Relaxed structures from a DFT study of a regular O atom near the interface of amorphous HfO2 on amorphous InGaZn4O7

They can include metastable forms and reference structures, such as a clean host or a free molecule. Learned potentials proposed many of the starting structures, and made any amorphous part.

A reaction's end (Ga11HHf40In11O157Zn44, charge +1), relaxed in r2SCAN:
264
Lattice="11 0 0 0 11 0 0 0 26.5684" pbc="T T T"
O 4.38 8.653 0.109
O 2.951 6.497 0.644
O 10.96 7.123 0.567
In 1.375 2.576 0.841
O 6.767 8.969 0.882
O 9.671 9.479 0.907
Zn 0.032 10.833 0.981
Zn 7.338 7.102 1.104
O 1.793 9.954 1.076
Zn 3.268 0.204 1.326
O 6.145 5.568 1.323
Zn 5.949 1.787 1.393
Zn 2.823 8.388 1.414
O 1.316 4.517 1.478
In 7.965 10.494 1.619
O 5.161 10.976 1.576
O 10.812 1.584 2.026
Zn 4.404 6.062 1.966
Zn 10.146 7.914 2.184
O 7.762 1.4 2.42
O 2.627 1.739 2.427
Zn 5.493 9.133 2.441
O 5.401 3.227 2.549
O 8.872 4.119 2.68
Zn 6.895 4.391 2.699
Ga 9.261 2.359 2.817
O 8.403 7.25 2.786
O 4.155 7.857 2.867
Zn 1.463 5.206 3.222
H 3.514 0.393 3.627
O 3.447 5.435 3.599
O 6.991 9.907 3.573
Zn 0.967 1.817 3.693
In 3.727 3.225 3.666
O 0.096 6.514 3.654
O 10.238 9.18 3.912
In 9.024 5.705 4.128
O 3.928 10.678 4.141
Zn 5.892 0.3 4.347
O 1.728 3.499 4.388
O 9.963 1.879 4.535
Zn 8.184 8.676 4.458
O 7.067 4.887 4.622
Ga 3.586 7.043 4.626
O 2.157 8.375 4.563
Zn 10.109 10.939 4.737
Ga 0.367 7.955 4.777
O 5.025 2.054 4.986
O 1.243 0.294 5.095
Ga 2.638 10.005 5.275
Zn 6.347 3.368 5.475
O 8.268 7.192 5.675
O 5.053 7.406 5.674
Zn 1.054 4.686 5.887
O 10.052 4.965 5.855
Zn 9.555 3.08 6.122
Zn 6.511 6.148 6.1
O 8.868 10.378 6.109
O 2.389 6.103 6.227
O 6.005 10.854 6.344
Ga 1.164 1.367 6.646
O 0.088 7.943 6.585
Zn 4.669 1.308 6.74
O 7.758 2.425 6.721
Zn 5.39 8.987 6.737
Ga 7.678 0.507 6.942
O 0.477 3.025 6.912
O 5.335 4.507 6.866
O 3.3 9.457 6.911
In 9.456 6.581 7.336
O 2.844 1.094 7.356
Zn 10.188 9.578 7.39
Zn 3.697 5.302 7.48
Zn 1.968 7.657 7.579
O 0.049 0.343 7.696
O 7.616 5.532 7.963
O 6.34 8.347 8.341
In 6.566 3.662 8.417
O 5.216 2.019 8.478
Ga 2.666 10.467 8.483
Zn 0.647 3.902 8.719
O 10.696 5.588 8.725
O 7.682 0.279 8.75
O 3.47 6.909 8.834
O 9.388 8.396 8.756
O 1.42 9.127 8.817
O 2.611 4.158 8.871
Zn 3.32 2.372 9.21
Ga 0.232 0.945 9.442
Zn 4.633 8.359 9.45
Zn 5.735 0.568 9.636
In 6.744 6.468 9.611
O 4.194 10.255 9.597
O 2.043 0.804 9.811
O 10.682 2.621 9.813
In 7.697 9.357 9.81
O 5.343 4.904 10.014
In 10.938 8.96 10.328
Zn 8.267 1.365 10.433
O 7.367 3.132 10.397
In 3.29 5.522 10.449
O 10.095 10.901 10.383
Ga 10.291 5.928 10.465
O 8.439 6.131 10.874
O 6.057 8.01 10.852
O 4.089 2.102 11.03
O 6.899 0.001 11.099
O 0.554 7.123 11.058
Zn 5.58 3.37 11.367
O 8.942 8.883 11.503
In 3.331 10.996 11.534
Zn 8.422 4.276 11.635
O 10.424 4.566 11.721
Zn 10.777 2.642 11.778
O 1.583 9.811 11.909
O 2.296 4.599 12.072
O 3.716 6.913 12.072
Zn 2.071 7.972 12.166
O 9.085 1.617 12.293
Zn 9.416 10.646 12.255
Zn 2.754 2.673 12.4
Zn 8.309 7.396 12.549
Ga 5.17 7.961 12.579
O 4.716 9.752 12.584
O 1.024 1.833 12.973
Zn 6.382 10.793 12.953
Zn 0.564 5.46 13.072
O 5.144 4.025 13.16
O 6.555 7.033 13.411
O 3.715 0.955 13.455
O 8.182 4.115 13.558
Zn 3.482 5.126 13.616
Zn 1.048 10.883 13.695
O 6.545 1.627 13.787
O 1.399 7.127 13.766
Ga 8.276 2.285 13.87
O 9.563 6.671 13.871
O 10.216 9.983 13.878
Zn 6.483 5.095 13.975
Zn 10.754 8.133 14.328
O 7.174 9.594 14.282
O 2.957 3.22 14.396
O 10.938 4.277 14.632
Zn 4.082 10.274 14.601
Hf 4.81 2.246 14.683
O 4.528 8.214 14.71
O 2.188 9.735 14.872
Hf 1.145 2.705 14.995
O 9.324 1.532 15.182
Hf 9.285 5.266 15.335
O 3.113 5.766 15.437
Hf 2.586 7.724 15.409
Hf 8.752 10.33 15.378
Hf 6.518 7.851 15.523
O 0.991 0.869 15.611
O 7.269 5.9 15.606
O 4.767 0.692 16.017
O 5.113 3.777 16.037
O 0.653 7.941 16.149
O 8.477 8.348 16.115
O 8.207 3.764 16.229
O 7.542 0.467 16.548
O 10.26 10.001 16.626
O 1.848 3.319 16.821
Hf 1.321 10.279 16.866
O 5.382 6.565 17.012
O 5.881 9.104 17.01
Hf 3.398 4.646 17.123
O 9.819 6.022 17.119
Hf 8.745 2.071 17.221
O 2.911 8.773 17.178
Hf 6.609 4.717 17.372
Hf 10.11 8.027 17.463
Hf 5.847 0.071 17.666
O 1.954 0.687 18.1
O 10.259 3.509 18.071
Hf 4.479 7.927 18.181
O 10.159 1.026 18.304
O 7.253 2.859 18.329
O 2.983 6.23 18.336
Hf 0.917 2.296 18.527
O 4.895 4.264 18.502
O 0.357 9.372 18.64
O 7.691 5.82 18.745
O 8.767 8.658 18.927
O 7.49 0.273 19.015
O 4.723 9.879 18.971
O 5.096 1.486 19.216
O 2.318 3.79 19.239
Hf 9.575 5.105 19.182
O 0.274 6.809 19.31
Hf 9.358 10.602 19.573
O 5.632 7.409 19.827
Hf 4.193 3.219 20.088
Hf 1.841 5.663 20.089
Hf 7.208 1.98 20.306
Hf 7.665 7.662 20.279
O 8.645 3.63 20.392
Hf 1.063 8.77 20.379
O 0.632 1.981 20.533
O 2.399 10.293 20.628
Hf 4.361 10.958 20.573
O 10.941 4.655 20.748
O 2.728 7.556 20.665
O 8.979 1.116 20.854
O 8.977 6.382 20.942
O 5.902 3.399 21.118
O 10.87 10.332 21.056
O 3.343 1.658 21.201
O 3.588 4.997 21.201
O 8.353 9.51 21.304
O 6.169 0.51 21.442
Hf 10.011 2.731 21.572
Hf 4.701 7.35 21.665
Hf 1.59 0.719 21.874
O 4.734 9.418 21.89
O 10.955 7.946 22.053
O 6.727 7.952 22.154
O 1.406 5.894 22.326
Hf 10.219 5.88 22.465
O 7.869 2.517 22.697
O 5.758 5.868 22.66
Hf 6.639 10.007 22.679
Hf 9.925 9.854 22.873
O 10.839 1.141 22.97
O 1.765 3.183 22.955
Hf 6.552 4.051 22.974
Hf 2.953 4.647 23.134
O 1.495 9.718 23.058
O 10.325 3.923 23.221
O 3.59 7.289 23.365
Hf 1.56 7.683 23.434
O 8.294 5.465 23.452
O 4.634 3.477 23.634
O 8.295 10.864 23.586
O 2.395 0.911 23.83
O 8.867 8.239 23.784
Hf 7.122 7.055 24.09
O 5.71 0.577 24.272
Hf 0.526 2.473 24.491
O 10.989 6.718 24.496
O 6.092 8.887 24.498
Hf 7.76 1.504 24.647
Hf 4.048 1.9 24.844
O 10.727 9.724 24.84
Zn 9.133 4.14 24.912
O 2.483 5.662 24.85
O 7.167 3.572 24.984
O 9.531 2.106 25.131
Hf 1.774 10.396 25.081
O 5.609 6.122 25.266
O 2.146 8.384 25.255
Hf 3.921 7.164 25.463
O 2.388 2.912 25.592
Hf 9.848 8.081 25.654
O 10.989 4.102 25.777
O 3.657 0.085 25.881
O 8.191 6.981 25.919
Hf 5.606 10.178 26.022
O 0.779 0.939 26.057
Zn 5.888 4.4 26.271
O 7.271 0.433 26.37
O 5.086 2.604 26.39
Hf 1.102 5.67 26.381

A reaction's end (Ga11HHf40In11O157Zn44, charge +1), relaxed in r2SCAN:
264
Lattice="11 0 0 0 11 0 0 0 26.5684" pbc="T T T"
O 4.436 8.643 0.186
O 10.997 7.109 0.546
O 2.961 6.552 0.648
O 6.905 8.911 0.734
In 1.414 2.521 0.842
O 9.793 9.467 0.86
Zn 7.402 7.004 1.061
Zn 0.218 10.769 1.08
O 6.131 5.495 1.367
Zn 2.822 8.413 1.415
Zn 5.951 1.769 1.526
O 1.378 4.498 1.452
In 8.057 10.478 1.499
O 5.225 10.927 1.537
O 1.893 10.012 1.665
Zn 4.412 6.138 1.943
O 10.863 1.565 2.039
Zn 3.402 0.117 2.166
Zn 10.206 7.891 2.17
Zn 5.604 8.99 2.196
O 7.836 1.365 2.31
O 2.63 1.899 2.459
O 8.892 4.098 2.67
Zn 6.913 4.353 2.723
O 8.464 7.171 2.73
Ga 9.293 2.337 2.78
O 4.237 7.894 2.901
O 5.538 3.024 2.983
Zn 1.387 5.259 3.17
O 7.144 9.734 3.419
In 3.612 3.399 3.602
O 3.412 5.522 3.565
Zn 0.978 1.863 3.732
O 0.098 6.58 3.66
O 10.259 9.199 3.912
In 9.037 5.669 4.129
O 4.001 10.899 4.175
O 1.611 3.625 4.354
Zn 8.299 8.574 4.382
Zn 5.862 10.6 4.412
O 9.944 1.883 4.525
O 7.082 4.851 4.646
Ga 3.617 7.103 4.623
O 2.213 8.437 4.594
H 4.373 1.415 4.727
Zn 10.103 10.955 4.728
Ga 0.422 8.014 4.784
O 1.261 0.341 5.115
Ga 2.727 10.107 5.217
O 4.47 2.248 5.278
Zn 6.189 3.326 5.374
O 8.275 7.169 5.662
O 5.072 7.416 5.699
Zn 1.034 4.714 5.907
O 10.038 4.969 5.869
Zn 9.515 3.085 6.085
Zn 6.52 6.124 6.096
O 8.862 10.412 6.11
O 2.379 6.125 6.25
O 5.991 10.867 6.341
O 0.084 7.964 6.581
Ga 1.153 1.369 6.681
O 7.676 2.435 6.655
O 5.324 4.51 6.845
Ga 7.678 0.538 6.941
Zn 4.649 1.191 6.924
O 0.445 3.022 6.911
Zn 5.302 8.95 6.852
O 3.322 9.548 6.91
In 9.451 6.59 7.335
Zn 10.166 9.588 7.385
O 2.796 1.123 7.488
Zn 3.689 5.297 7.479
Zn 1.951 7.65 7.589
O 0.05 0.328 7.727
O 7.602 5.551 7.967
In 6.565 3.672 8.382
O 6.33 8.363 8.386
O 5.221 2.037 8.548
Ga 2.635 10.467 8.527
O 7.658 0.301 8.748
Zn 0.62 3.897 8.712
O 10.684 5.592 8.727
O 3.478 6.925 8.842
O 9.379 8.403 8.754
O 1.427 9.103 8.841
O 2.587 4.165 8.879
Zn 3.279 2.378 9.246
Ga 0.211 0.94 9.469
Zn 4.617 8.368 9.526
In 6.732 6.472 9.628
O 4.179 10.268 9.629
Zn 5.712 0.603 9.733
O 10.653 2.619 9.817
In 7.697 9.375 9.814
O 2.004 0.786 9.898
O 5.327 4.91 10.005
In 10.924 8.955 10.339
Zn 8.273 1.385 10.423
O 7.363 3.146 10.384
In 3.275 5.53 10.446
O 10.057 10.891 10.385
Ga 10.28 5.925 10.469
O 8.43 6.128 10.882
O 6.053 8.007 10.887
O 4.088 2.098 11.044
O 6.922 0.004 11.122
O 0.545 7.115 11.063
Zn 5.574 3.389 11.351
O 8.933 8.872 11.508
Zn 8.411 4.273 11.64
In 3.292 10.991 11.568
O 10.415 4.564 11.727
Zn 10.771 2.645 11.785
O 1.55 9.793 11.931
O 2.288 4.602 12.07
O 3.707 6.913 12.082
Zn 2.056 7.96 12.176
O 9.08 1.623 12.297
Zn 9.385 10.644 12.258
Zn 2.752 2.681 12.404
Zn 8.293 7.391 12.556
Ga 5.156 7.963 12.613
O 4.706 9.758 12.591
O 1.022 1.835 12.974
Zn 6.371 10.793 12.968
Zn 0.556 5.46 13.074
O 5.141 4.026 13.154
O 6.545 7.026 13.431
O 3.705 0.956 13.47
O 8.177 4.117 13.565
Zn 3.484 5.136 13.604
Zn 1.024 10.88 13.706
O 6.541 1.627 13.792
O 1.387 7.123 13.779
Ga 8.273 2.287 13.876
O 9.552 6.67 13.878
O 10.198 9.982 13.879
Zn 6.476 5.087 13.991
Zn 10.742 8.133 14.33
O 7.164 9.591 14.288
O 2.956 3.228 14.398
O 10.934 4.277 14.635
Zn 4.074 10.277 14.617
Hf 4.808 2.25 14.681
O 4.519 8.217 14.709
O 2.18 9.735 14.878
Hf 1.142 2.706 14.99
O 9.32 1.532 15.187
Hf 9.284 5.267 15.343
O 3.12 5.771 15.426
Hf 2.576 7.725 15.419
Hf 8.742 10.331 15.379
Hf 6.513 7.847 15.535
O 0.982 0.87 15.606
O 7.27 5.898 15.62
O 4.761 0.701 16.023
O 5.123 3.784 16.03
O 8.471 8.348 16.119
O 8.206 3.763 16.234
O 0.645 7.945 16.155
O 7.532 0.474 16.543
O 10.251 10.005 16.629
O 1.847 3.324 16.816
Hf 1.314 10.286 16.869
O 5.379 6.574 17.017
O 5.871 9.11 17.007
Hf 3.401 4.646 17.105
O 9.819 6.026 17.129
Hf 8.738 2.071 17.228
O 2.903 8.782 17.186
Hf 6.61 4.72 17.378
Hf 10.103 8.034 17.466
Hf 5.846 0.075 17.663
O 1.954 0.702 18.085
O 10.261 3.516 18.069
Hf 4.466 7.929 18.193
O 10.163 1.034 18.301
O 7.253 2.873 18.338
O 2.972 6.227 18.306
Hf 0.92 2.309 18.52
O 4.893 4.269 18.494
O 0.341 9.388 18.647
O 7.693 5.828 18.756
O 8.756 8.665 18.922
O 7.503 0.292 19.006
O 4.738 9.881 18.973
O 5.102 1.493 19.216
O 2.32 3.797 19.239
Hf 9.58 5.107 19.186
O 0.286 6.833 19.321
Hf 9.366 10.605 19.562
O 5.629 7.397 19.825
Hf 4.193 3.23 20.083
Hf 1.856 5.679 20.076
Hf 7.212 1.982 20.316
Hf 7.661 7.648 20.267
O 8.656 3.63 20.385
Hf 1.077 8.776 20.375
O 0.632 1.993 20.525
O 2.764 7.576 20.594
O 2.4 10.317 20.558
Hf 4.365 10.968 20.562
O 10.956 4.666 20.748
O 8.985 1.11 20.858
O 9 6.394 20.935
O 5.899 3.408 21.12
O 10.876 10.339 21.054
O 3.339 1.672 21.184
O 3.6 5.026 21.187
O 8.337 9.501 21.295
O 6.174 0.506 21.443
Hf 10.012 2.731 21.573
Hf 4.689 7.35 21.662
Hf 1.598 0.72 21.839
O 4.734 9.418 21.868
O 6.721 7.923 22.144
O 10.95 7.992 22.077
O 1.42 5.962 22.315
Hf 10.246 5.878 22.451
O 7.869 2.525 22.678
O 5.7 5.861 22.713
Hf 6.623 9.984 22.67
Hf 9.883 9.863 22.84
O 10.858 1.145 22.962
O 1.753 3.293 22.972
Hf 6.545 4.05 22.977
O 1.667 9.742 22.988
Hf 2.994 4.703 23.14
O 10.31 3.934 23.215
O 8.263 5.462 23.414
O 3.562 7.318 23.356
Hf 1.536 7.736 23.469
O 8.276 10.87 23.559
O 4.63 3.475 23.68
O 2.398 1.028 23.788
O 8.806 8.271 23.815
Hf 7.113 7.041 24.1
O 5.713 0.627 24.282
Hf 0.55 2.492 24.478
O 10.984 6.708 24.487
O 6.005 8.866 24.474
Hf 7.779 1.508 24.631
O 10.811 9.625 24.706
Hf 4.066 1.91 24.928
Zn 9.132 4.157 24.912
O 2.518 5.695 24.869
O 7.162 3.562 24.984
Hf 1.849 10.46 24.97
O 9.553 2.11 25.111
O 5.616 6.138 25.323
O 2.181 8.454 25.291
Hf 3.942 7.221 25.457
O 2.385 2.924 25.611
Hf 9.861 8.069 25.64
O 3.658 0.033 25.801
O 10.987 4.109 25.762
O 8.256 6.858 25.887
Hf 5.588 10.212 26.002
O 0.814 0.864 26.055
O 7.302 0.393 26.301
Zn 5.888 4.39 26.261
Hf 1.126 5.644 26.374
O 5.076 2.616 26.531

A reaction's end (Ga11HHf40In11O157Zn44, charge +1), relaxed in r2SCAN:
264
Lattice="11 0 0 0 11 0 0 0 26.5684" pbc="T T T"
O 4.325 8.699 0.063
O 2.934 6.518 0.626
O 10.946 7.147 0.578
In 1.423 2.616 0.777
O 6.691 9.006 0.919
O 9.677 9.504 0.917
Zn 5.997 1.822 1.03
Zn 0.044 10.864 1.006
O 1.812 9.996 1.12
Zn 7.294 7.13 1.15
O 1.308 4.543 1.429
O 6.146 5.517 1.368
Zn 2.829 8.413 1.434
Zn 3.295 0.229 1.474
In 7.973 10.456 1.667
O 5.192 0.084 1.759
Zn 4.412 6.107 1.93
O 10.869 1.606 2.017
Zn 10.141 7.922 2.211
O 2.652 1.859 2.341
O 7.858 1.35 2.545
O 5.607 2.909 2.612
O 8.915 4.097 2.702
Zn 6.934 4.311 2.694
Zn 5.476 9.228 2.716
O 8.405 7.247 2.778
O 4.167 7.851 2.848
Ga 9.35 2.353 2.867
Zn 1.483 5.176 3.196
O 3.508 5.392 3.546
Zn 6.052 0.951 3.564
In 3.797 3.211 3.615
O 7.055 9.989 3.605
Zn 1.067 1.802 3.666
O 0.126 6.498 3.652
O 10.282 9.174 3.917
In 9.026 5.719 4.126
O 1.778 3.506 4.361
O 4.295 10.433 4.357
O 2.195 8.371 4.525
O 10.068 1.858 4.565
O 7.067 4.873 4.6
Ga 3.595 7 4.627
Zn 8.194 8.784 4.59
Zn 10.17 10.927 4.743
Ga 0.413 7.945 4.769
O 1.368 0.286 5.049
O 5.042 2.087 4.986
H 5.002 10.486 5.046
Ga 2.751 9.984 5.242
Zn 6.384 3.371 5.529
O 8.284 7.191 5.68
O 5.069 7.371 5.663
O 10.066 4.943 5.846
Zn 1.077 4.667 5.856
Zn 9.593 3.05 6.139
Zn 6.536 6.134 6.095
O 8.888 10.326 6.086
O 2.43 6.087 6.178
O 5.968 10.767 6.451
Ga 1.229 1.349 6.609
O 0.125 7.918 6.577
Zn 4.719 1.264 6.703
O 7.785 2.374 6.697
Zn 5.381 8.915 6.782
Ga 7.652 0.442 6.899
O 0.536 3.007 6.897
O 5.373 4.519 6.891
O 3.265 9.382 6.936
O 2.894 1.062 7.349
In 9.487 6.556 7.331
Zn 10.235 9.555 7.392
Zn 3.714 5.295 7.472
O 0.083 0.333 7.646
Zn 2.007 7.676 7.559
O 7.666 5.49 7.976
In 6.591 3.641 8.434
O 6.368 8.277 8.358
O 5.245 2.005 8.464
Ga 2.682 10.442 8.479
O 7.72 0.245 8.725
Zn 0.685 3.882 8.705
O 10.732 5.568 8.721
O 3.482 6.896 8.831
O 9.413 8.376 8.75
O 1.411 9.123 8.828
O 2.646 4.143 8.863
Zn 3.352 2.347 9.184
Ga 0.251 0.924 9.403
Zn 4.653 8.332 9.473
Zn 5.773 0.519 9.572
In 6.772 6.443 9.61
O 4.213 10.23 9.596
O 2.06 0.788 9.794
O 10.708 2.602 9.791
In 7.723 9.334 9.799
O 5.37 4.887 10.03
In 10.949 8.946 10.335
Zn 8.29 1.333 10.414
O 7.387 3.103 10.407
In 3.315 5.503 10.445
O 10.115 10.897 10.371
Ga 10.316 5.906 10.457
O 8.465 6.115 10.875
O 6.085 7.992 10.862
O 4.087 2.098 11.027
O 0.562 7.107 11.072
O 6.914 10.982 11.079
Zn 5.595 3.339 11.37
O 8.966 8.878 11.503
In 3.355 10.993 11.523
Zn 8.445 4.255 11.626
O 10.444 4.54 11.713
Zn 10.793 2.613 11.754
O 1.606 9.805 11.913
O 2.312 4.596 12.073
O 3.735 6.908 12.065
Zn 2.088 7.962 12.156
O 9.1 1.6 12.291
Zn 9.44 10.637 12.257
Zn 2.758 2.666 12.392
Zn 8.325 7.385 12.535
Ga 5.188 7.955 12.576
O 4.735 9.748 12.586
Zn 6.408 10.782 12.939
O 1.034 1.818 12.972
Zn 0.582 5.448 13.058
O 5.157 4.012 13.168
O 6.576 7.036 13.413
O 3.731 0.951 13.457
O 8.193 4.102 13.551
Zn 3.492 5.109 13.625
Zn 1.065 10.87 13.687
O 6.553 1.616 13.784
O 1.414 7.117 13.759
Ga 8.285 2.269 13.862
O 9.572 6.662 13.863
O 10.23 9.973 13.891
Zn 6.496 5.097 13.955
Zn 10.764 8.117 14.324
O 7.189 9.598 14.297
O 2.965 3.211 14.391
O 10.95 4.264 14.625
Zn 4.099 10.269 14.59
Hf 4.819 2.242 14.681
O 4.545 8.207 14.71
O 2.202 9.735 14.873
Hf 1.152 2.691 14.987
O 9.325 1.523 15.187
Hf 9.285 5.247 15.308
O 3.118 5.757 15.45
Hf 2.602 7.716 15.392
Hf 8.773 10.315 15.399
Hf 6.538 7.851 15.524
O 0.989 0.862 15.627
O 7.267 5.893 15.599
O 4.781 0.688 16.021
O 5.106 3.77 16.055
O 0.666 7.928 16.142
O 8.49 8.337 16.126
O 8.196 3.756 16.221
O 7.561 0.449 16.578
O 10.275 9.98 16.663
O 1.855 3.305 16.816
Hf 1.335 10.254 16.862
O 5.391 6.562 17.018
O 5.896 9.099 17.026
Hf 3.392 4.645 17.14
O 9.805 6 17.089
Hf 8.749 2.075 17.216
O 2.932 8.757 17.162
Hf 6.606 4.72 17.362
Hf 10.142 7.989 17.478
Hf 5.847 0.066 17.671
O 1.958 0.659 18.112
O 10.257 3.496 18.069
Hf 4.488 7.928 18.178
O 10.149 1.012 18.313
O 7.259 2.862 18.332
O 2.982 6.234 18.371
Hf 0.92 2.273 18.509
O 4.898 4.28 18.514
O 0.441 9.292 18.642
O 7.696 5.842 18.746
O 8.798 8.649 18.945
O 7.466 0.265 19.05
O 4.706 9.887 18.979
O 5.101 1.497 19.227
O 2.311 3.792 19.223
Hf 9.59 5.108 19.164
O 0.206 6.704 19.244
Hf 9.329 10.61 19.59
O 5.608 7.402 19.847
Hf 4.183 3.234 20.091
Hf 1.812 5.654 20.091
Hf 7.202 2.002 20.308
Hf 7.656 7.636 20.257
O 8.642 3.632 20.403
Hf 1.088 8.827 20.425
O 0.621 1.965 20.509
Hf 4.373 10.983 20.583
O 2.686 7.533 20.73
O 2.413 10.319 20.702
O 10.931 4.641 20.76
O 8.964 1.134 20.873
O 8.951 6.365 20.958
O 5.901 3.436 21.111
O 10.852 10.349 21.054
O 3.348 1.683 21.198
O 3.51 4.922 21.265
O 8.34 9.52 21.31
O 6.167 0.54 21.474
Hf 10.028 2.747 21.549
Hf 4.687 7.367 21.696
Hf 1.591 0.778 21.915
O 4.777 9.427 21.87
O 10.952 7.922 22.032
O 6.739 7.929 22.154
O 1.367 5.848 22.361
Hf 10.179 5.888 22.483
Hf 6.689 9.988 22.634
O 7.816 2.532 22.732
O 5.704 5.893 22.719
O 1.621 3.015 22.847
Hf 9.965 9.872 22.906
O 10.804 1.107 23.006
Hf 6.482 4.069 22.98
O 1.375 9.711 23.085
O 10.258 3.923 23.229
Hf 2.802 4.498 23.153
O 3.591 7.462 23.398
Hf 1.547 7.66 23.434
O 8.255 5.482 23.493
O 4.567 3.458 23.591
O 8.293 10.868 23.614
O 2.517 0.796 23.812
O 8.877 8.255 23.791
Hf 7.12 7.093 24.117
O 5.698 0.663 24.35
Hf 0.39 2.496 24.51
O 10.955 6.733 24.501
O 6.138 8.967 24.498
Hf 7.722 1.525 24.6
Hf 4.03 1.879 24.833
O 2.452 5.705 24.789
Zn 9.053 4.187 24.945
O 10.694 9.784 24.901
O 7.083 3.58 25.003
Hf 1.768 10.396 25.114
O 9.461 2.138 25.201
O 5.604 6.207 25.313
O 2.055 8.378 25.286
O 2.29 2.991 25.407
Hf 3.88 7.189 25.451
Hf 9.841 8.115 25.679
O 10.914 4.166 25.763
O 3.665 0.149 25.992
O 0.785 0.975 26.044
O 8.161 7.049 25.954
Hf 5.594 10.163 26.058
Zn 5.836 4.482 26.256
O 4.856 2.803 26.409
Hf 1.072 5.712 26.354
O 7.185 0.57 26.475
